Relaxed structures from a DFT study of these cases:
- a parallel bilayer of WSe2 in AbA BcB stacking; at -4% biaxial strain, sites lettered from the bottom, anions in capitals
- a parallel bilayer of WSe2 midway between AbA BcB and AbA CaC stacking; at -4% biaxial strain, sites lettered from the bottom, anions in capitals
- a parallel bilayer of WSe2 in AbA AbA stacking; at -4% biaxial strain, sites lettered from the bottom, anions in capitals
- a parallel bilayer of WSe2 sliding from AbA BcB to AbA CaC stacking; at -4% biaxial strain, sites lettered from the bottom, anions in capitals
- a parallel bilayer of WSe2 with its upper layer shifted 1/6 of the cell's long diagonal from AbA AbA stacking; at -4% biaxial strain, sites lettered from the bottom, anions in capitals
- a parallel bilayer of WSe2 with its upper layer shifted 5/12 of the cell's long diagonal from AbA AbA stacking; at -4% biaxial strain, sites lettered from the bottom, anions in capitals

They can include metastable forms, forms that only their symmetry keeps from distorting, and reference structures, such as a clean host or a free molecule. Many lattices were held, and may come from another functional.

A free-standing sheet (4 Se and 2 W atoms), relaxed in r2SCAN+rVV10:
6
Lattice="2.7462 -1.5855 0 2.7462 1.5855 0 0 0 25" pbc="T T F"
Se 0 0 7.126
W 1.831 0 8.843
Se 0 0 10.561
Se 0 0 14.439
W 1.831 0 16.157
Se 0 0 17.874

A free-standing sheet (4 Se and 2 W atoms), relaxed in r2SCAN+rVV10 with the layers' lateral shift held:
6
Lattice="2.7462 -1.5855 0 2.7462 1.5855 0 0 0 25" pbc="T T F"
Se 0.002 0 7.248
W 1.831 0 8.965
Se 5.49 0 10.683
Se 0.918 0 14.317
W 2.746 0 16.035
Se 0.913 0 17.752

A free-standing sheet (4 Se and 2 W atoms), relaxed in r2SCAN+rVV10:
6
Lattice="2.7462 -1.5855 0 2.7462 1.5855 0 0 0 25" pbc="T T F"
Se 0 0 7.396
W 1.831 0 9.113
Se 0 0 10.831
Se 1.831 0 14.169
W 3.662 0 15.887
Se 1.831 0 17.604

A free-standing sheet (4 Se and 2 W atoms), relaxed in r2SCAN+rVV10 with the layers' lateral shift held:
6
Lattice="2.7462 -1.5855 0 2.7462 1.5855 0 0 0 25" pbc="T T F"
Se 5.491 0 7.364
W 1.831 0 9.081
Se 0.001 0 10.799
Se 2.288 0 14.201
W 4.119 0 15.919
Se 2.289 0 17.636

A free-standing sheet (4 Se and 2 W atoms), relaxed in r2SCAN+rVV10 with the layers' lateral shift held:
6
Lattice="2.7462 -1.5855 0 2.7462 1.5855 0 0 0 25" pbc="T T F"
Se 0 0 7.346
W 1.831 0 9.063
Se 0 0 10.782
Se 2.746 0 14.218
W 4.577 0 15.937
Se 2.746 0 17.654

A free-standing sheet (2 Se and 1 W atoms), relaxed in r2SCAN+rVV10:
3
Lattice="2.7462 -1.5855 0 2.7462 1.5855 0 0 0 25" pbc="T T F"
Se 0 0 10.783
W 1.831 0 12.5
Se 0 0 14.217

A free-standing sheet (2 Se and 1 W atoms), relaxed in r2SCAN+rVV10:
3
Lattice="2.727 -1.5855 0 2.727 1.5855 0 0 0 18" pbc="T T F"
Se 5.453 0 7.279
W 1.82 0 9
Se 5.453 0 10.721

A free-standing sheet (2 Se and 1 W atoms), relaxed in r2SCAN+rVV10:
3
Lattice="2.7654 -1.5855 0 2.7654 1.5855 0 0 0 18" pbc="T T F"
Se 0.001 0 7.287
W 1.842 0 9
Se 0.001 0 10.713

A free-standing sheet (4 Se and 2 W atoms), relaxed in rev-vdW-DF2:
6
Lattice="2.7427 -1.5835 0 2.7427 1.5835 0 0 0 25" pbc="T T F"
Se 0 0 7.126
W 1.828 0 8.863
Se 0 0 10.603
Se 0 0 14.397
W 1.828 0 16.137
Se 0 0 17.874

A free-standing sheet (4 Se and 2 W atoms), relaxed in rev-vdW-DF2 with the layers' lateral shift held:
6
Lattice="2.7427 -1.5835 0 2.7427 1.5835 0 0 0 25" pbc="T T F"
Se 0.003 0 7.237
W 1.829 0 8.975
Se 5.483 0 10.715
Se 0.917 0 14.285
W 2.743 0 16.025
Se 0.912 0 17.763

A free-standing sheet (4 Se and 2 W atoms), relaxed in rev-vdW-DF2:
6
Lattice="2.7427 -1.5835 0 2.7427 1.5835 0 0 0 25" pbc="T T F"
Se 0 0 7.398
W 1.828 0 9.135
Se 0 0 10.876
Se 1.828 0 14.124
W 3.657 0 15.864
Se 1.828 0 17.602

A free-standing sheet (4 Se and 2 W atoms), relaxed in rev-vdW-DF2 with the layers' lateral shift held:
6
Lattice="2.7427 -1.5835 0 2.7427 1.5835 0 0 0 25" pbc="T T F"
Se 5.484 0 7.369
W 1.828 0 9.107
Se 0.001 0 10.847
Se 2.285 0 14.153
W 4.114 0 15.893
Se 2.286 0 17.631

A free-standing sheet (4 Se and 2 W atoms), relaxed in rev-vdW-DF2 with the layers' lateral shift held:
6
Lattice="2.7427 -1.5835 0 2.7427 1.5835 0 0 0 25" pbc="T T F"
Se 0 0 7.345
W 1.828 0 9.083
Se 0 0 10.823
Se 2.743 0 14.177
W 4.571 0 15.917
Se 2.742 0 17.655

A free-standing sheet (2 Se and 1 W atoms), relaxed in rev-vdW-DF2:
3
Lattice="2.7427 -1.5835 0 2.7427 1.5835 0 0 0 25" pbc="T T F"
Se 0 0 10.762
W 1.828 0 12.5
Se 0 0 14.238

A free-standing sheet (2 Se and 1 W atoms), relaxed in rev-vdW-DF2:
3
Lattice="2.7235 -1.5835 0 2.7235 1.5835 0 0 0 18" pbc="T T F"
Se 5.446 0 7.258
W 1.818 0 9
Se 5.446 0 10.742

A free-standing sheet (2 Se and 1 W atoms), relaxed in rev-vdW-DF2:
3
Lattice="2.7619 -1.5835 0 2.7619 1.5835 0 0 0 18" pbc="T T F"
Se 0.001 0 7.267
W 1.839 0 9
Se 0.001 0 10.733

A free-standing sheet (4 Se and 2 W atoms), relaxed in optB86b-vdW:
6
Lattice="2.7408 -1.5824 0 2.7408 1.5824 0 0 0 25" pbc="T T F"
Se 0 0 7.121
W 1.827 0 8.859
Se 0 0 10.6
Se 0 0 14.4
W 1.827 0 16.141
Se 0 0 17.879

A free-standing sheet (4 Se and 2 W atoms), relaxed in optB86b-vdW with the layers' lateral shift held:
6
Lattice="2.7408 -1.5824 0 2.7408 1.5824 0 0 0 25" pbc="T T F"
Se 0.002 0 7.232
W 1.827 0 8.97
Se 5.479 0 10.711
Se 0.916 0 14.289
W 2.741 0 16.03
Se 0.912 0 17.768

A free-standing sheet (4 Se and 2 W atoms), relaxed in optB86b-vdW:
6
Lattice="2.7408 -1.5824 0 2.7408 1.5824 0 0 0 25" pbc="T T F"
Se 0 0 7.39
W 1.827 0 9.128
Se 0 0 10.869
Se 1.827 0 14.132
W 3.654 0 15.872
Se 1.827 0 17.611

A free-standing sheet (4 Se and 2 W atoms), relaxed in optB86b-vdW with the layers' lateral shift held:
6
Lattice="2.7408 -1.5824 0 2.7408 1.5824 0 0 0 25" pbc="T T F"
Se 5.48 0 7.36
W 1.827 0 9.098
Se 0.001 0 10.839
Se 2.283 0 14.161
W 4.111 0 15.902
Se 2.285 0 17.64

A free-standing sheet (4 Se and 2 W atoms), relaxed in optB86b-vdW with the layers' lateral shift held:
6
Lattice="2.7408 -1.5824 0 2.7408 1.5824 0 0 0 25" pbc="T T F"
Se 0 0 7.338
W 1.827 0 9.076
Se 0 0 10.817
Se 2.741 0 14.183
W 4.568 0 15.924
Se 2.74 0 17.662

A free-standing sheet (2 Se and 1 W atoms), relaxed in optB86b-vdW:
3
Lattice="2.7408 -1.5824 0 2.7408 1.5824 0 0 0 25" pbc="T T F"
Se 0 0 10.761
W 1.827 0 12.5
Se 0 0 14.239

A free-standing sheet (2 Se and 1 W atoms), relaxed in optB86b-vdW:
3
Lattice="2.7216 -1.5824 0 2.7216 1.5824 0 0 0 18" pbc="T T F"
Se 5.442 0 7.257
W 1.816 0 9
Se 5.442 0 10.743

A free-standing sheet (2 Se and 1 W atoms), relaxed in optB86b-vdW:
3
Lattice="2.76 -1.5824 0 2.76 1.5824 0 0 0 18" pbc="T T F"
Se 0.001 0 7.266
W 1.838 0 9
Se 0.001 0 10.734

A free-standing sheet (4 Se and 2 W atoms), relaxed in LDA:
6
Lattice="2.704 -1.5612 0 2.704 1.5612 0 0 0 25" pbc="T T F"
Se 0 0 7.14
W 1.803 0 8.864
Se 0 0 10.589
Se 0 0 14.411
W 1.803 0 16.136
Se 0 0 17.86

A free-standing sheet (4 Se and 2 W atoms), relaxed in LDA with the layers' lateral shift held:
6
Lattice="2.704 -1.5612 0 2.704 1.5612 0 0 0 25" pbc="T T F"
Se 0.002 0 7.271
W 1.803 0 8.994
Se 5.406 0 10.719
Se 0.903 0 14.281
W 2.704 0 16.006
Se 0.9 0 17.729

A free-standing sheet (4 Se and 2 W atoms), relaxed in LDA:
6
Lattice="2.704 -1.5612 0 2.704 1.5612 0 0 0 25" pbc="T T F"
Se 0 0 7.472
W 1.803 0 9.195
Se 0 0 10.921
Se 1.803 0 14.079
W 3.605 0 15.804
Se 1.803 0 17.528

A free-standing sheet (4 Se and 2 W atoms), relaxed in LDA with the layers' lateral shift held:
6
Lattice="2.704 -1.5612 0 2.704 1.5612 0 0 0 25" pbc="T T F"
Se 5.407 0 7.433
W 1.803 0 9.156
Se 0.002 0 10.882
Se 2.253 0 14.118
W 4.056 0 15.844
Se 2.254 0 17.567

A free-standing sheet (4 Se and 2 W atoms), relaxed in LDA with the layers' lateral shift held:
6
Lattice="2.704 -1.5612 0 2.704 1.5612 0 0 0 25" pbc="T T F"
Se 5.407 0 7.406
W 1.803 0 9.129
Se 0.001 0 10.855
Se 2.705 0 14.145
W 4.507 0 15.871
Se 2.703 0 17.594

A free-standing sheet (2 Se and 1 W atoms), relaxed in LDA:
3
Lattice="2.704 -1.5612 0 2.704 1.5612 0 0 0 25" pbc="T T F"
Se 0 0 10.777
W 1.803 0 12.5
Se 0 0 14.223

A free-standing sheet (2 Se and 1 W atoms), relaxed in LDA:
3
Lattice="2.6851 -1.5612 0 2.6851 1.5612 0 0 0 18" pbc="T T F"
Se 5.369 0 7.272
W 1.792 0 9
Se 5.369 0 10.728

A free-standing sheet (2 Se and 1 W atoms), relaxed in LDA:
3
Lattice="2.723 -1.5612 0 2.723 1.5612 0 0 0 18" pbc="T T F"
Se 0.001 0 7.281
W 1.813 0 9
Se 0.001 0 10.719

A free-standing sheet (4 Se and 2 W atoms), relaxed in r2SCAN+rVV10 with the layers' lateral shift held:
6
Lattice="2.7462 -1.5855 0 2.7462 1.5855 0 0 0 25" pbc="T T F"
Se 2.746 1.583 7.305
W 1.831 0 9.022
Se 2.746 -1.583 10.74
Se 2.746 0.394 14.26
W 4.577 0.397 15.978
Se 2.746 0.399 17.695
